Relaxed point defects in TiS2 (P-3m1)

Each is one defect in a periodic cell, named by the atoms that it adds and removes. Nearby atoms may have rearranged, and its site needn't be the most stable one. Unless it was free, the lattice is the bulk crystal's, which may come from another functional.

As in place of one Ti atom (AsS36Ti17, atomic moments summing to 0.7 μB), loosely relaxed in HSE06:
54
Lattice="10.2331 0 0 5.1165 8.8621 0 0 0 11.4807" pbc="T T T"
As 0.008 0.001 0.024
Ti 3.445 0.007 0.009
Ti 5.135 2.954 0.049
Ti 8.502 3.008 0.011
Ti 11.97 3.012 0.009
S 10.237 1.959 1.35
S 3.418 1.967 1.403
S 6.828 1.972 1.401
S 5.12 4.906 1.406
S 8.555 4.934 1.425
S 11.929 4.926 1.422
S 6.817 7.856 1.36
S 10.244 7.877 1.396
S 13.654 7.858 1.36
S 1.706 0.98 4.366
S 5.116 0.983 4.366
S 8.527 0.98 4.364
S 3.413 3.935 4.368
S 6.821 3.935 4.368
S 10.234 3.931 4.362
S 5.117 6.888 4.365
S 8.526 6.89 4.363
S 11.941 6.891 4.361
Ti 1.707 2.949 5.756
Ti 5.117 2.95 5.758
Ti 8.529 2.951 5.754
Ti 3.415 5.909 5.755
Ti 6.822 5.909 5.758
Ti 10.237 5.906 5.752
Ti 5.118 8.861 5.755
Ti 8.527 8.857 5.756
Ti 11.942 8.86 5.755
S 3.41 1.966 7.149
S 6.824 1.967 7.148
S 10.234 1.969 7.145
S 5.116 4.927 7.149
S 8.53 4.922 7.142
S 11.938 4.923 7.142
S 6.823 7.878 7.149
S 10.234 7.874 7.144
S 13.643 7.878 7.147
S 1.7 0.987 10.141
S 5.116 0.972 10.099
S 8.549 0.988 10.14
S 3.432 3.917 10.071
S 6.806 3.908 10.07
S 10.239 3.947 10.087
S 8.533 6.876 10.094
S 11.941 6.881 10.092
S 5.125 6.89 10.15
Ti 3.405 5.835 11.475
Ti 6.865 5.85 11.472
Ti 10.239 5.889 11.462
Ti 11.927 8.839 11.477

Ta in place of one Ti atom (S72TaTi35, charge +1), relaxed in r2SCAN+rVV10:
108
Lattice="10.2331 -5.9081 -5.7404 0 11.8161 -5.7404 10.2331 5.9081 5.7404" pbc="T T T"
S 10.24 -1.967 -7.146
S 8.533 0.99 -7.149
S 11.946 0.989 -7.148
S 6.828 3.941 -7.146
S 10.239 3.943 -7.147
S 13.651 3.941 -7.146
S 5.125 6.892 -7.15
S 8.535 6.895 -7.148
S 11.944 6.895 -7.147
S 15.355 6.893 -7.15
S 3.42 9.849 -7.147
S 6.831 9.849 -7.15
S 10.239 9.851 -7.147
S 13.648 9.85 -7.149
S 17.06 9.851 -7.146
Ti 10.239 0.014 -5.752
Ti 5.135 8.856 -5.751
Ti 15.345 8.857 -5.75
Ti 8.509 -2.91 -5.738
Ti 6.819 0.016 -5.74
Ti 5.122 2.955 -5.741
Ti 8.534 2.959 -5.742
Ti 11.944 2.96 -5.741
Ti 3.426 5.894 -5.743
Ti 6.833 5.908 -5.742
Ti 10.239 5.909 -5.739
Ti 13.645 5.909 -5.742
Ti 1.737 8.823 -5.747
Ti 8.537 8.86 -5.742
Ti 11.942 8.86 -5.741
S 10.241 -3.928 -4.312
S 8.533 -0.987 -4.33
S 11.946 -0.986 -4.331
S 6.828 1.967 -4.332
S 10.239 1.964 -4.335
S 13.651 1.966 -4.333
S 5.122 4.922 -4.333
S 8.534 4.922 -4.333
S 11.945 4.921 -4.333
S 15.357 4.922 -4.333
S 3.417 7.874 -4.334
S 6.826 7.877 -4.335
S 10.24 7.877 -4.333
S 13.653 7.877 -4.335
S 17.062 7.876 -4.334
S 1.725 10.822 -4.316
S 5.123 10.829 -4.333
S 8.534 10.829 -4.333
S 11.946 10.829 -4.333
S 15.356 10.83 -4.333
S 18.758 10.822 -4.316
S 1.724 0.995 -1.427
S 5.124 0.988 -1.409
S 8.533 0.988 -1.409
S 11.945 0.988 -1.41
S 15.357 0.987 -1.409
S 18.757 0.994 -1.426
S 3.417 3.941 -1.411
S 6.826 3.94 -1.407
S 10.239 3.94 -1.41
S 13.653 3.939 -1.408
S 17.062 3.941 -1.409
S 5.122 6.895 -1.41
S 8.534 6.895 -1.41
S 11.946 6.895 -1.41
S 15.358 6.894 -1.409
S 13.651 9.849 -1.41
S 6.828 9.85 -1.41
S 10.24 9.852 -1.408
S 8.533 12.804 -1.413
S 11.946 12.802 -1.412
S 10.241 15.746 -1.43
Ta 0.007 0.003 0.002
Ti 3.465 0.002 0.001
Ti 6.846 -0.001 -0.001
Ti 10.239 0 -0.001
Ti 13.633 0 -0.002
Ti 17.015 -0.002 -0.002
Ti 1.736 2.997 -0.002
Ti 5.135 2.96 0.009
Ti 8.538 2.957 -0.001
Ti 11.941 2.956 -0.001
Ti 15.343 2.96 0.009
Ti 3.427 5.923 0
Ti 6.833 5.909 0
Ti 10.239 5.908 -0.003
Ti 13.646 5.908 -0.001
Ti 5.123 8.863 -0.002
Ti 8.534 8.858 -0.001
Ti 11.944 8.856 -0.001
Ti 6.819 11.804 -0.001
Ti 10.239 11.802 0.008
Ti 8.515 14.728 -0.004
S 3.419 1.967 1.405
S 6.831 1.966 1.406
S 10.24 1.966 1.404
S 13.648 1.967 1.407
S 17.061 1.968 1.403
S 5.125 4.924 1.407
S 8.535 4.922 1.405
S 11.944 4.921 1.405
S 15.355 4.924 1.406
S 6.828 7.876 1.404
S 10.239 7.874 1.405
S 13.65 7.876 1.404
S 8.533 10.827 1.406
S 11.945 10.828 1.405
S 10.24 13.784 1.401

Ta in place of one Ti atom (S72TaTi35, charge -1), loosely relaxed in r2SCAN+rVV10:
108
Lattice="10.2331 -5.9081 -5.7404 0 11.8161 -5.7404 10.2331 5.9081 5.7404" pbc="T T T"
S 13.637 9.852 -7.151
S 10.227 -1.965 -7.147
S 8.521 0.99 -7.15
S 11.934 0.99 -7.149
S 6.815 3.942 -7.147
S 10.227 3.944 -7.149
S 13.639 3.942 -7.147
S 5.111 6.895 -7.149
S 8.521 6.898 -7.148
S 11.932 6.897 -7.148
S 15.342 6.894 -7.15
S 17.049 9.85 -7.147
S 3.404 9.851 -7.147
S 6.817 9.851 -7.149
S 10.227 9.852 -7.147
Ti 10.228 0.01 -5.749
Ti 13.647 0.01 -5.74
Ti 8.523 2.957 -5.742
Ti 11.932 2.958 -5.741
Ti 15.344 2.951 -5.74
Ti 6.819 5.909 -5.74
Ti 10.227 5.91 -5.738
Ti 13.635 5.908 -5.74
Ti 17.04 5.891 -5.739
Ti 5.119 8.859 -5.745
Ti 8.524 8.862 -5.739
Ti 11.932 8.862 -5.74
Ti 15.334 8.858 -5.748
Ti 6.825 11.813 -5.739
Ti 10.227 11.814 -5.74
Ta 20.454 11.813 -5.735
S 10.226 -3.932 -4.309
S 8.521 -0.994 -4.328
S 11.935 -0.994 -4.331
S 6.816 1.959 -4.331
S 10.227 1.957 -4.333
S 13.637 1.961 -4.33
S 5.11 4.916 -4.33
S 8.521 4.916 -4.332
S 11.932 4.917 -4.331
S 15.344 4.916 -4.33
S 3.404 7.868 -4.328
S 6.816 7.87 -4.331
S 10.228 7.87 -4.33
S 13.64 7.87 -4.332
S 17.05 7.868 -4.329
S 1.709 10.814 -4.311
S 5.11 10.822 -4.33
S 8.522 10.821 -4.33
S 11.934 10.822 -4.33
S 15.344 10.821 -4.329
S 18.743 10.815 -4.31
S 1.708 0.996 -1.429
S 5.11 0.989 -1.409
S 8.521 0.99 -1.409
S 11.934 0.989 -1.411
S 15.344 0.991 -1.412
S 18.746 0.995 -1.424
S 3.404 3.943 -1.411
S 6.814 3.941 -1.408
S 10.227 3.941 -1.41
S 13.639 3.942 -1.409
S 17.05 3.942 -1.412
S 5.111 6.896 -1.41
S 8.522 6.896 -1.409
S 11.933 6.895 -1.408
S 15.345 6.895 -1.41
S 6.816 9.851 -1.41
S 10.227 9.854 -1.407
S 13.638 9.851 -1.408
S 8.519 12.804 -1.412
S 11.933 12.805 -1.409
S 10.225 15.743 -1.43
Ti 3.437 -0.002 0
Ti 13.628 -0.002 0
Ti 17.008 -0.002 -0.001
Ti 8.524 2.95 -0.001
Ti 11.932 2.95 -0.001
Ti 1.724 2.987 -0.002
Ti 5.122 2.954 0.007
Ti 15.335 2.954 0.007
Ti 18.731 2.992 0.001
Ti 6.82 5.904 0
Ti 10.227 5.902 -0.002
Ti 13.636 5.903 0
Ti 17.042 5.918 0
Ti 8.523 8.854 0.001
Ti 11.933 8.854 0.002
Ti 15.344 8.861 0
Ti 10.229 11.8 0.011
Ti 13.647 11.805 0.001
Ti 8.498 14.725 -0.002
Ti 11.953 14.734 0.002
S 3.404 1.961 1.406
S 6.817 1.96 1.41
S 10.227 1.959 1.407
S 13.637 1.96 1.41
S 17.048 1.961 1.406
S 5.112 4.917 1.409
S 8.522 4.915 1.409
S 11.933 4.914 1.407
S 15.343 4.917 1.409
S 6.815 7.869 1.408
S 10.226 7.867 1.409
S 13.639 7.869 1.407
S 8.52 10.82 1.41
S 11.934 10.821 1.41
S 10.226 13.776 1.407

Ta in place of one Ti atom (S72TaTi35, atomic moments summing to 0.8 μB), relaxed in r2SCAN+rVV10:
108
Lattice="10.2331 -5.9081 -5.7404 0 11.8161 -5.7404 10.2331 5.9081 5.7404" pbc="T T T"
S 10.239 -1.964 -7.148
S 8.532 0.991 -7.149
S 11.945 0.991 -7.149
S 6.827 3.943 -7.147
S 10.238 3.944 -7.148
S 13.65 3.943 -7.147
S 5.123 6.895 -7.15
S 8.533 6.897 -7.148
S 11.943 6.897 -7.148
S 15.353 6.895 -7.15
S 3.418 9.851 -7.147
S 6.829 9.851 -7.15
S 10.239 9.852 -7.147
S 13.649 9.852 -7.15
S 17.06 9.851 -7.146
Ti 10.238 0.013 -5.751
Ti 8.509 -2.912 -5.74
Ti 6.818 0.013 -5.74
Ti 5.121 2.955 -5.741
Ti 8.533 2.96 -5.742
Ti 11.942 2.96 -5.742
Ti 3.424 5.897 -5.742
Ti 6.83 5.91 -5.741
Ti 10.238 5.911 -5.739
Ti 13.645 5.91 -5.741
Ti 1.733 8.825 -5.743
Ti 5.132 8.858 -5.747
Ti 8.535 8.863 -5.74
Ti 11.941 8.863 -5.74
Ti 15.344 8.859 -5.748
Ti 17.019 11.814 -5.741
S 10.239 -3.929 -4.311
S 8.532 -0.989 -4.329
S 11.945 -0.988 -4.33
S 6.827 1.965 -4.332
S 10.238 1.962 -4.335
S 13.65 1.965 -4.332
S 5.121 4.92 -4.332
S 8.532 4.92 -4.332
S 11.944 4.92 -4.332
S 15.356 4.92 -4.332
S 3.416 7.873 -4.331
S 6.826 7.874 -4.333
S 10.239 7.874 -4.331
S 13.652 7.875 -4.333
S 17.061 7.874 -4.331
S 1.722 10.82 -4.316
S 5.122 10.826 -4.331
S 8.533 10.826 -4.332
S 11.945 10.827 -4.332
S 15.355 10.826 -4.331
S 18.757 10.82 -4.314
S 1.721 0.996 -1.428
S 5.122 0.99 -1.41
S 8.532 0.99 -1.409
S 11.945 0.99 -1.411
S 15.355 0.99 -1.41
S 18.756 0.995 -1.425
S 3.416 3.943 -1.412
S 6.825 3.942 -1.408
S 10.238 3.942 -1.411
S 13.65 3.942 -1.41
S 17.061 3.943 -1.412
S 5.121 6.896 -1.41
S 8.533 6.896 -1.409
S 11.945 6.896 -1.409
S 15.357 6.895 -1.41
S 6.827 9.852 -1.409
S 10.238 9.854 -1.407
S 13.649 9.851 -1.41
S 8.531 12.805 -1.412
S 11.944 12.804 -1.411
S 10.239 15.746 -1.43
Ta 0.005 0.003 0
Ti 3.457 0.001 0
Ti 6.84 -0.002 0
Ti 10.238 0 -0.001
Ti 13.637 0.001 -0.001
Ti 1.735 2.996 -0.002
Ti 5.134 2.957 0.007
Ti 8.536 2.954 -0.002
Ti 11.942 2.954 -0.002
Ti 15.344 2.957 0.006
Ti 3.425 5.921 0
Ti 6.832 5.907 0
Ti 10.238 5.905 -0.003
Ti 13.646 5.905 -0.001
Ti 5.122 8.863 -0.001
Ti 8.533 8.857 0.001
Ti 11.943 8.856 0
Ti 6.818 11.804 0
Ti 10.238 11.804 0.009
Ti 8.512 14.729 -0.001
S 3.417 1.966 1.405
S 6.829 1.964 1.408
S 10.239 1.964 1.405
S 13.648 1.965 1.408
S 17.06 1.967 1.403
S 5.124 4.922 1.408
S 8.534 4.919 1.407
S 11.944 4.919 1.406
S 15.354 4.922 1.408
S 6.827 7.874 1.406
S 10.238 7.872 1.407
S 13.65 7.874 1.405
S 8.531 10.826 1.407
S 11.944 10.826 1.407
S 10.239 13.781 1.406

Ta in place of one Ti atom (S36TaTi17, atomic moments summing to 0.8 μB), relaxed in HSE06:
54
Lattice="10.2331 0 0 5.1165 8.8621 0 0 0 11.4807" pbc="T T T"
Ti 3.435 0.015 0.001
Ta 10.235 0.009 0.001
Ti 5.118 2.949 0.029
Ti 8.529 2.992 0.003
Ti 3.411 5.861 0.002
S 3.411 1.969 1.404
S 6.827 1.976 1.387
S 10.226 1.988 1.426
S 5.118 4.926 1.407
S 8.535 4.926 1.39
S 11.926 4.928 1.403
S 6.835 7.88 1.412
S 10.237 7.879 1.386
S 13.623 7.889 1.413
S 5.117 0.983 4.349
S 6.824 3.937 4.35
S 5.117 6.892 4.35
S 8.529 6.891 4.349
S 1.706 0.984 4.351
S 8.527 0.984 4.352
S 3.409 3.937 4.352
S 10.232 3.938 4.355
S 11.937 6.892 4.352
Ti 0.001 0 5.74
Ti 3.412 0.001 5.741
Ti 1.707 2.955 5.742
Ti 5.119 2.953 5.739
Ti 8.528 2.955 5.741
Ti 3.412 5.907 5.739
Ti 6.823 5.908 5.74
Ti 10.233 5.909 5.742
Ti 11.939 8.861 5.74
S 3.414 1.97 7.128
S 6.822 1.971 7.131
S 10.234 1.97 7.131
S 5.119 4.924 7.126
S 8.528 4.925 7.131
S 11.941 4.925 7.129
S 6.824 7.878 7.129
S 10.233 7.879 7.132
S 13.645 7.879 7.129
S 1.734 0.976 10.066
S 5.121 0.984 10.093
S 8.523 0.981 10.068
S 3.432 3.934 10.074
S 6.825 3.934 10.092
S 10.236 3.938 10.073
S 5.133 6.872 10.059
S 8.528 6.888 10.094
S 11.945 6.893 10.076
Ti 11.956 2.996 11.478
Ti 6.831 5.884 11.478
Ti 10.251 5.908 11.453
Ti 11.928 8.843 11.477

Ta in place of one Ti atom (S36TaTi17, charge -1), relaxed in HSE06:
54
Lattice="10.2331 0 0 5.1165 8.8621 0 0 0 11.4807" pbc="T T T"
Ti 5.098 2.949 0.02
Ta 15.317 8.857 -0.001
S 3.385 1.967 1.401
S 6.803 1.969 1.394
S 10.205 1.985 1.429
S 5.097 4.917 1.407
S 8.514 4.913 1.396
S 11.915 4.916 1.399
S 6.816 7.884 1.399
S 10.215 7.874 1.387
S 13.603 7.883 1.41
S 1.701 0.979 4.348
S 5.111 0.979 4.344
S 8.521 0.978 4.347
S 3.401 3.931 4.346
S 6.813 3.93 4.346
S 10.223 3.931 4.349
S 5.111 6.887 4.343
S 8.521 6.886 4.343
S 11.931 6.888 4.344
Ti 5.108 2.948 5.737
Ti 8.52 2.952 5.736
Ti 11.931 2.951 5.739
Ti 6.815 5.901 5.738
Ti 10.224 5.905 5.734
Ti 13.635 5.9 5.732
Ti 8.52 8.857 5.738
Ti 11.928 8.858 5.734
Ti 15.34 8.857 5.736
S 3.4 1.965 7.129
S 6.809 1.968 7.126
S 10.223 1.965 7.129
S 5.109 4.921 7.123
S 8.52 4.922 7.127
S 11.932 4.922 7.125
S 6.812 7.874 7.127
S 10.222 7.874 7.127
S 13.632 7.874 7.123
S 1.717 0.961 10.072
S 5.111 0.97 10.082
S 8.504 0.963 10.068
S 3.41 3.929 10.075
S 6.808 3.931 10.076
S 10.222 3.925 10.066
S 5.117 6.866 10.051
S 8.519 6.874 10.077
S 11.936 6.877 10.07
Ti 8.502 2.984 11.474
Ti 11.932 2.971 11.473
Ti 3.388 5.864 11.478
Ti 6.811 5.872 11.475
Ti 10.227 5.894 11.455
Ti 11.89 8.847 11.475
Ti 8.536 8.858 11.472

Cl in place of one S atom (ClS71Ti36, charge +1), relaxed in r2SCAN+rVV10:
108
Lattice="10.2331 -5.9081 -5.7404 0 11.8161 -5.7404 10.2331 5.9081 5.7404" pbc="T T T"
S 8.523 0.993 -7.158
S 11.944 0.993 -7.158
S 6.823 3.942 -7.156
S 10.234 3.942 -7.162
S 13.644 3.942 -7.156
S 5.119 6.893 -7.155
S 8.527 6.893 -7.151
S 11.94 6.893 -7.151
S 15.348 6.892 -7.155
S 3.414 9.84 -7.158
S 6.824 9.847 -7.16
S 10.234 9.849 -7.151
S 13.643 9.847 -7.16
S 17.053 9.84 -7.158
S 10.233 -1.98 -7.149
Ti 10.234 0.001 -5.762
Ti 8.536 2.961 -5.755
Ti 11.931 2.962 -5.755
Ti 5.126 8.866 -5.753
Ti 15.341 8.866 -5.753
Ti 6.809 0.046 -5.73
Ti 13.658 0.046 -5.729
Ti 6.825 5.91 -5.75
Ti 10.234 5.911 -5.743
Ti 13.642 5.91 -5.749
Ti 1.74 8.823 -5.732
Ti 18.727 8.823 -5.732
Ti 8.53 8.861 -5.743
Ti 11.937 8.86 -5.743
S 8.519 -0.999 -4.365
S 11.949 -0.999 -4.365
S 1.689 10.828 -4.365
S 18.778 10.829 -4.364
Cl 10.234 -3.94 -4.342
S 6.824 1.974 -4.334
S 10.233 1.962 -4.345
S 13.643 1.974 -4.333
S 5.114 4.921 -4.34
S 8.528 4.921 -4.341
S 11.939 4.92 -4.34
S 15.353 4.921 -4.341
S 3.416 7.875 -4.333
S 6.821 7.878 -4.341
S 10.233 7.877 -4.337
S 13.646 7.877 -4.341
S 17.051 7.876 -4.333
S 5.11 10.834 -4.347
S 8.527 10.832 -4.341
S 11.94 10.832 -4.342
S 15.357 10.834 -4.347
S 1.699 0.99 -1.414
S 5.126 0.987 -1.418
S 8.529 0.984 -1.416
S 11.938 0.984 -1.416
S 15.342 0.987 -1.418
S 18.768 0.991 -1.414
S 6.826 3.94 -1.416
S 10.233 3.938 -1.419
S 13.641 3.94 -1.415
S 3.441 3.956 -1.442
S 17.026 3.956 -1.443
S 5.118 6.895 -1.417
S 8.528 6.894 -1.415
S 11.939 6.894 -1.415
S 15.349 6.895 -1.417
S 6.821 9.848 -1.419
S 10.234 9.846 -1.416
S 13.646 9.848 -1.419
S 8.528 12.799 -1.417
S 11.939 12.799 -1.418
S 10.233 15.724 -1.443
Ti 1.816 3.014 -0.1
Ti 18.652 3.017 -0.099
Ti 10.234 17.599 -0.1
Ti 3.407 0.003 -0.024
Ti 6.823 -0.009 -0.014
Ti 10.233 -0.003 -0.01
Ti 13.644 -0.009 -0.014
Ti 17.06 0.004 -0.024
Ti 5.165 2.944 0.007
Ti 15.303 2.944 0.007
Ti 8.54 2.953 -0.011
Ti 11.927 2.953 -0.011
Ti 6.828 5.912 0
Ti 10.233 5.912 -0.006
Ti 13.639 5.912 0
Ti 5.121 8.87 -0.013
Ti 8.532 8.86 -0.006
Ti 11.935 8.86 -0.006
Ti 15.345 8.87 -0.013
Ti 6.817 11.806 -0.013
Ti 10.233 11.809 -0.002
Ti 13.65 11.806 -0.013
S 3.403 1.981 1.379
S 6.825 1.965 1.407
S 10.233 1.97 1.401
S 13.642 1.965 1.407
S 17.064 1.982 1.379
S 5.125 4.926 1.397
S 8.531 4.921 1.399
S 11.936 4.921 1.399
S 15.342 4.926 1.397
S 6.823 7.88 1.399
S 10.234 7.876 1.4
S 13.644 7.88 1.399
S 8.525 10.828 1.4
S 11.942 10.828 1.4
S 10.233 13.775 1.396

Cl in place of one S atom (ClS35Ti18, charge +1), relaxed in HSE06:
54
Lattice="10.2331 0 0 5.1165 8.8621 0 0 0 11.4807" pbc="T T T"
Ti 6.85 5.919 0.045
Ti 5.124 2.928 0.064
Ti 13.628 5.917 0.055
S 3.398 1.986 1.378
S 6.84 1.986 1.385
Cl 10.236 1.982 1.398
S 5.122 4.929 1.403
S 8.539 4.912 1.381
S 11.933 4.91 1.378
S 6.813 7.892 1.379
S 10.235 7.88 1.376
S 13.663 7.891 1.383
S 1.716 0.985 4.357
S 5.119 0.986 4.356
S 8.534 0.988 4.355
S 3.415 3.94 4.354
S 6.827 3.94 4.356
S 10.242 3.942 4.356
S 5.123 6.897 4.353
S 8.534 6.893 4.356
S 11.944 6.896 4.352
Ti 8.532 2.948 5.746
Ti 5.119 2.959 5.746
Ti 3.415 5.912 5.741
Ti 6.831 5.909 5.744
Ti 5.123 8.861 5.748
Ti 11.937 8.86 5.745
Ti 3.409 0.012 5.753
Ti 11.937 2.964 5.752
Ti 10.23 5.913 5.751
S 3.418 1.974 7.143
S 6.831 1.975 7.137
S 10.237 1.975 7.14
S 5.122 4.929 7.137
S 8.532 4.931 7.139
S 11.946 4.927 7.14
S 6.826 7.882 7.141
S 10.243 7.883 7.141
S 13.651 7.88 7.137
S 1.69 0.997 10.094
S 5.123 0.998 10.085
S 8.549 0.997 10.098
S 10.235 3.931 10.086
S 3.437 3.956 10.079
S 6.805 3.957 10.075
S 5.12 6.87 10.069
S 8.524 6.895 10.08
S 11.951 6.893 10.083
Ti 1.799 3.014 11.388
Ti 8.439 3.023 11.394
Ti 10.241 5.931 11.446
Ti 5.121 8.74 11.386
Ti 6.822 0 11.457
Ti 8.544 8.86 11.452

Cl in place of one S atom (ClS35Ti18, atomic moments summing to 0.8 μB), relaxed in HSE06:
54
Lattice="10.2331 0 0 5.1165 8.8621 0 0 0 11.4807" pbc="T T T"
Ti 5.12 2.942 0.045
Ti 6.848 5.919 0.036
Ti 13.634 5.911 0.032
S 3.417 1.997 1.383
S 6.846 1.994 1.377
Cl 10.243 1.977 1.382
S 5.138 4.918 1.405
S 8.541 4.898 1.379
S 11.901 4.929 1.405
S 6.813 7.872 1.387
S 10.222 7.888 1.378
S 13.631 7.909 1.404
S 1.714 0.985 4.359
S 5.122 0.986 4.353
S 8.533 0.988 4.358
S 3.415 3.941 4.354
S 6.829 3.939 4.354
S 10.241 3.941 4.362
S 5.122 6.898 4.352
S 8.536 6.893 4.354
S 11.943 6.896 4.354
Ti 8.532 2.949 5.748
Ti 5.121 2.958 5.743
Ti 3.416 5.913 5.74
Ti 6.83 5.908 5.741
Ti 10.232 5.915 5.749
Ti 5.123 8.861 5.748
Ti 11.94 8.861 5.743
Ti 3.412 0.01 5.751
Ti 11.939 2.964 5.752
S 3.421 1.972 7.137
S 6.829 1.973 7.136
S 10.239 1.974 7.139
S 5.125 4.928 7.131
S 8.533 4.931 7.137
S 11.948 4.928 7.138
S 6.829 7.883 7.136
S 10.242 7.882 7.137
S 13.652 7.88 7.137
S 1.678 1.006 10.132
S 5.117 0.995 10.085
S 8.539 0.984 10.099
S 3.472 3.932 10.053
S 6.82 3.949 10.063
S 10.24 3.948 10.08
S 5.157 6.851 10.056
S 8.522 6.899 10.083
S 11.935 6.904 10.078
Ti 3.395 0.022 11.43
Ti 8.446 3.01 11.392
Ti 1.827 3.085 11.415
Ti 5.079 8.688 11.417
Ti 10.244 5.923 11.461
Ti 11.931 8.849 11.476
